Relaxed structures from a DFT study of an ordered monolayer of the carboxylic acid C5H10O2 (R-COOH → RCOO* + H*, R = butyl, H* on a surface anion) on bare Cu2O(111)

They can include metastable forms, forms that only their symmetry keeps from distorting, and reference structures, such as a clean host or a free molecule. Many lattices were held, and may come from another functional. Learned potentials proposed many of the starting structures, and made any amorphous part.

A slab (15 C, 32 Cu, 30 H and 22 O atoms), relaxed in rev-vdW-DF2 with the first 24 atoms held:
99
Lattice="0 10.3618 0 -5.9824 0 0 0 0 36" pbc="T T F"
O -2.482 1.739 1
O -5.474 6.92 1
Cu -1.04 2.603 1.627
Cu -4.031 7.784 1.627
Cu -2.604 0.077 1.687
Cu -3.858 2.662 1.716
Cu -5.595 5.258 1.687
Cu -0.867 7.843 1.716
O -5.477 3.472 2.111
O -2.486 8.653 2.111
Cu -2.011 4.684 2.224
Cu -5.002 9.865 2.224
O -0.15 0.395 3.472
O -3.141 5.576 3.472
Cu -5.933 3.676 3.914
Cu -2.941 8.857 3.914
Cu -4.649 1.229 4.211
Cu -1.657 1.218 4.158
Cu -4.649 6.399 4.158
Cu -1.658 6.41 4.211
Cu -3.211 3.872 4.253
Cu -0.219 9.053 4.253
O -3.14 2.11 4.836
O -0.149 7.291 4.836
O -0.236 3.817 5.786
O -3.215 9.034 5.784
Cu -4.732 4.684 6.525
Cu -1.709 4.69 6.549
Cu -4.707 9.891 6.543
Cu -0.229 2.125 6.594
Cu -3.22 7.316 6.556
Cu -1.731 9.884 6.573
Cu -3.199 2.166 6.666
Cu -0.231 7.226 6.666
O -3.232 5.556 7.222
O -0.224 0.388 7.3
O -3.22 2.235 8.502
O -0.29 7.224 8.494
Cu -4.702 8.14 8.815
Cu -3.237 0.423 8.863
Cu -1.659 3.123 8.958
Cu -1.772 8.195 9.035
Cu -3.236 5.582 9.082
Cu -0.087 0.231 9.159
Cu -4.749 3.023 9.151
Cu -0.365 5.562 9.353
O -3.296 9.089 9.643
O -0.232 3.782 10.01
H -3.675 9.194 10.614
O -3.357 5.713 10.932
O -0.188 0.25 11.043
H -0.46 3.594 10.973
O -1.282 6.603 11.166
H -1.517 1.021 11.455
C -2.416 6.295 11.618
O -2.441 1.366 11.742
O -4.451 9.356 11.849
C -5.493 10.029 12.003
C -2.373 2.565 12.314
O -1.331 3.244 12.354
H -3.91 4.003 12.563
H -4.467 2.312 12.695
C -3.655 3.006 12.962
C -2.786 6.66 13.04
H -3.114 7.718 13.002
H -3.676 6.083 13.34
H -1.031 9.655 13.443
C -0.078 10.219 13.398
H -0.353 0.921 13.512
H -0.772 7.073 13.708
C -1.65 6.494 14.047
H -1.327 5.436 14.061
H -4.915 8.706 14.437
H -4.135 10.285 14.364
C -3.475 3.072 14.489
C -5.113 9.79 14.514
H -2.617 3.727 14.721
H -3.212 2.065 14.869
H -5.588 2.95 14.944
H -4.962 4.595 14.857
C -4.719 3.578 15.216
C -2.071 6.935 15.449
H -2.292 8.021 15.437
H -3.024 6.44 15.72
C -5.65 10.126 15.906
H -5.897 0.841 15.953
H -0.619 9.588 16.074
H -0.042 7.055 16.243
C -1.02 6.623 16.511
H -0.881 5.534 16.609
C -4.523 3.584 16.732
H -3.711 10.336 16.883
H -3.692 4.25 17.019
H -4.409 8.707 17.007
C -4.656 9.781 17.014
H -4.283 2.574 17.103
H -5.424 3.929 17.261
H -1.303 7.016 17.5
H -5.055 10.027 18.01

A slab (15 C, 32 Cu, 30 H and 22 O atoms), relaxed in rev-vdW-DF2 with the first 24 atoms held:
99
Lattice="0 10.3618 0 -5.9824 0 0 0 0 36" pbc="T T F"
O -2.482 1.739 1
O -5.474 6.92 1
Cu -1.04 2.603 1.627
Cu -4.031 7.784 1.627
Cu -2.604 0.077 1.687
Cu -3.858 2.662 1.716
Cu -5.595 5.258 1.687
Cu -0.867 7.843 1.716
O -5.477 3.472 2.111
O -2.486 8.653 2.111
Cu -2.011 4.684 2.224
Cu -5.002 9.865 2.224
O -0.15 0.395 3.472
O -3.141 5.576 3.472
Cu -5.933 3.676 3.914
Cu -2.941 8.857 3.914
Cu -4.649 1.229 4.211
Cu -1.657 1.218 4.158
Cu -4.649 6.399 4.158
Cu -1.658 6.41 4.211
Cu -3.211 3.872 4.253
Cu -0.219 9.053 4.253
O -3.14 2.11 4.836
O -0.149 7.291 4.836
O -0.217 3.832 5.786
O -3.223 9 5.787
Cu -1.707 4.699 6.536
Cu -1.736 9.86 6.539
Cu -0.208 2.117 6.565
Cu -4.716 4.683 6.571
Cu -3.222 7.308 6.599
Cu -4.701 9.859 6.559
Cu -3.199 2.026 6.664
Cu -0.218 7.338 6.664
O -0.234 0.361 7.251
O -3.211 5.561 7.282
O -3.23 1.997 8.49
O -0.258 7.412 8.497
Cu -1.666 2.932 8.796
Cu -0.268 5.601 8.857
Cu -4.677 8.324 8.904
Cu -0.231 0.465 9.113
Cu -4.737 2.929 9.094
Cu -3.034 5.327 9.129
Cu -1.805 8.178 9.119
Cu -3.261 0.319 9.253
O -0.278 3.906 9.62
O -3.257 8.956 9.994
H -0.651 3.955 10.591
H -3.509 8.74 10.944
O -0.335 0.588 10.972
O -3.158 5.276 11.008
O -4.477 1.905 11.137
H -4.495 6.006 11.397
C -5.466 1.31 11.643
O -5.443 6.345 11.62
O -1.48 3.978 11.837
C -2.538 4.627 11.969
H -1.024 8.968 12.027
C -5.434 7.566 12.146
H -1.558 7.283 12.327
O -4.394 8.242 12.266
C -0.806 8.043 12.592
C -5.695 1.411 13.137
H -4.225 4.36 13.239
C -3.196 4.755 13.329
H -0.65 0.896 13.404
H -5.831 2.482 13.371
H -3.311 5.839 13.53
H -3.583 1.349 13.582
H -4.377 10.139 13.661
C -4.505 0.843 13.921
C -0.85 8.351 14.099
H -0.254 9.253 14.304
H -2.502 2.987 14.366
H -1.368 4.328 14.392
H -1.896 8.597 14.357
C -2.442 4.084 14.471
H -0.895 6.285 14.737
H -5.267 7.008 14.75
C -0.347 7.211 14.983
C -4.661 0.991 15.434
H -5.648 0.598 15.745
H -4.668 2.063 15.705
C -2.965 4.513 15.842
H -2.56 0.611 15.893
H -4.033 4.239 15.937
H -2.932 5.617 15.914
H -3.599 9.537 15.997
C -3.56 0.259 16.2
C -0.489 7.521 16.472
H -1.543 7.699 16.741
H -5.904 8.427 16.744
H -1.103 4.194 16.923
H -2.205 2.801 16.961
C -2.164 3.901 16.99
H -0.119 6.694 17.097
H -3.648 0.401 17.288
H -2.541 4.227 17.971

A slab (32 Cu and 16 O atoms), relaxed in rev-vdW-DF2 with the first 24 atoms held:
48
Lattice="0 10.3618 0 -5.9824 0 0 0 0 36" pbc="T T F"
O -2.482 1.739 1
O -5.474 6.92 1
Cu -1.04 2.603 1.627
Cu -4.031 7.784 1.627
Cu -2.604 0.077 1.687
Cu -3.858 2.662 1.716
Cu -5.595 5.258 1.687
Cu -0.867 7.843 1.716
O -5.477 3.472 2.111
O -2.486 8.653 2.111
Cu -2.011 4.684 2.224
Cu -5.002 9.865 2.224
O -0.15 0.395 3.472
O -3.141 5.576 3.472
Cu -5.933 3.676 3.914
Cu -2.941 8.857 3.914
Cu -4.649 1.229 4.211
Cu -1.657 1.218 4.158
Cu -4.649 6.399 4.158
Cu -1.658 6.41 4.211
Cu -3.211 3.872 4.253
Cu -0.219 9.053 4.253
O -3.14 2.11 4.836
O -0.149 7.291 4.836
O -0.25 3.792 5.763
O -3.239 8.973 5.763
Cu -1.752 4.708 6.394
Cu -4.741 9.891 6.394
Cu -0.225 2.08 6.507
Cu -4.717 4.64 6.454
Cu -3.215 7.257 6.504
Cu -1.725 9.824 6.455
Cu -3.169 1.876 6.691
Cu -0.169 7.05 6.691
O -0.258 0.353 7.19
O -3.25 5.529 7.191
O -3.167 1.5 8.535
O -0.167 6.663 8.534
Cu -2.919 4.363 8.661
Cu -5.905 9.538 8.652
Cu -4.655 2.489 9.049
Cu -0.277 4.867 9.039
Cu -1.655 7.664 9.027
Cu -3.267 10.062 9.023
Cu -1.641 2.387 9.114
Cu -4.623 7.561 9.097
O -0.172 3.209 9.791
O -3.154 8.397 9.757

A slab (5 C, 16 Cu, 10 H and 10 O atoms), relaxed in rev-vdW-DF2 with the first 12 atoms held:
41
Lattice="2.9912 -5.1809 0 2.9912 5.1809 0 0 0 36" pbc="T T F"
O 3.5 1.739 1
Cu 1.951 -2.578 1.627
Cu 3.378 0.077 1.687
Cu 2.124 2.662 1.716
O 3.496 -1.709 2.111
Cu 0.98 -0.497 2.224
O 2.842 -4.786 3.472
Cu 3.041 -1.505 3.914
Cu 1.334 1.229 4.211
Cu 4.325 1.218 4.158
Cu 2.772 3.872 4.253
O 2.842 2.11 4.836
O 2.766 -1.353 5.783
Cu 1.291 -0.482 6.546
Cu 4.262 -0.495 6.534
Cu 2.785 -3.057 6.567
Cu 2.837 2.09 6.672
O 2.775 -4.802 7.253
O 2.813 2.09 8.512
Cu 4.218 -2.217 8.886
Cu 2.792 0.298 8.945
Cu 1.344 -2.232 9.111
Cu 5.577 0.22 9.104
O 2.826 -1.358 9.797
H 3.282 -1.185 10.818
O 5.7 0.094 10.944
O 3.949 -0.994 11.933
C 5.106 -0.457 11.939
H 2.372 2.006 12.746
H 0.973 -0.378 12.974
C 2.895 4.758 13.238
H 4.047 2.275 13.255
C 3.004 2.232 13.624
H 5.647 0.543 13.72
H 3.047 0.13 14.223
C 2.615 3.599 14.192
H 4.537 -1.594 14.466
C 2.861 1.121 14.663
H 1.844 1.114 15.09
H 3.179 3.78 15.125
H 3.567 1.265 15.499

A slab (5 C, 16 Cu, 10 H and 10 O atoms), relaxed in rev-vdW-DF2 with the first 12 atoms held:
41
Lattice="2.9912 -5.1809 0 2.9912 5.1809 0 0 0 36" pbc="T T F"
O 3.5 1.739 1
Cu 1.951 -2.578 1.627
Cu 3.378 0.077 1.687
Cu 2.124 2.662 1.716
O 3.496 -1.709 2.111
Cu 0.98 -0.497 2.224
O 2.842 -4.786 3.472
Cu 3.041 -1.505 3.914
Cu 1.334 1.229 4.211
Cu 4.325 1.218 4.158
Cu 2.772 3.872 4.253
O 2.842 2.11 4.836
O 2.769 -1.355 5.784
Cu 1.29 -0.487 6.544
Cu 4.27 -0.503 6.539
Cu 2.783 -3.062 6.57
Cu 2.85 2.08 6.671
O 2.779 -4.805 7.269
O 2.834 2.068 8.51
Cu 4.224 -2.24 8.835
Cu 2.813 0.282 8.945
Cu 1.379 -2.264 9.085
Cu 5.628 0.163 9.125
O 2.848 -1.378 9.767
H 3.342 -1.238 10.819
O 5.818 -0.163 10.949
O 3.998 -1.174 11.885
C 5.229 -0.819 11.876
H 2.901 1.828 12.589
H 1.153 -1.096 12.792
C 3.085 3.94 13.057
C 2.803 2.489 13.472
H 1.753 2.406 13.801
H 2.865 4.619 13.902
H 3.374 -0.13 14.243
H 4.779 2.004 14.203
C 3.738 1.998 14.577
C 3.363 0.599 15.07
H 3.713 2.71 15.423
H 2.347 0.596 15.5
H 4.055 0.243 15.85

A slab (5 C, 16 Cu, 10 H and 10 O atoms), relaxed in rev-vdW-DF2 with the first 12 atoms held:
41
Lattice="2.9912 -5.1809 0 2.9912 5.1809 0 0 0 36" pbc="T T F"
O 3.5 1.739 1
Cu 1.951 -2.578 1.627
Cu 3.378 0.077 1.687
Cu 2.124 2.662 1.716
O 3.496 -1.709 2.111
Cu 0.98 -0.497 2.224
O 2.842 -4.786 3.472
Cu 3.041 -1.505 3.914
Cu 1.334 1.229 4.211
Cu 4.325 1.218 4.158
Cu 2.772 3.872 4.253
O 2.842 2.11 4.836
O 2.764 -1.359 5.783
Cu 1.286 -0.491 6.546
Cu 4.264 -0.507 6.539
Cu 2.78 -3.067 6.565
Cu 2.838 2.071 6.671
O 5.765 0.372 7.266
O 2.814 2.049 8.511
Cu 4.207 -2.253 8.829
Cu 2.803 0.26 8.938
Cu 1.358 -2.289 9.087
Cu 5.595 0.171 9.121
O 2.827 -1.399 9.764
H 3.315 -1.267 10.801
O 5.786 -0.147 10.945
O 3.993 -1.208 11.877
C 5.215 -0.831 11.865
H 3.007 1.821 12.525
H 1.151 -1.061 12.775
C 3.088 3.93 13.035
C 2.856 2.461 13.416
H 1.8 2.331 13.71
H 2.842 4.578 13.897
H 3.417 -0.144 14.215
H 4.824 2.003 14.189
C 3.775 1.987 14.542
C 3.403 0.589 15.038
H 3.724 2.705 15.382
H 2.386 0.586 15.465
H 4.093 0.238 15.822
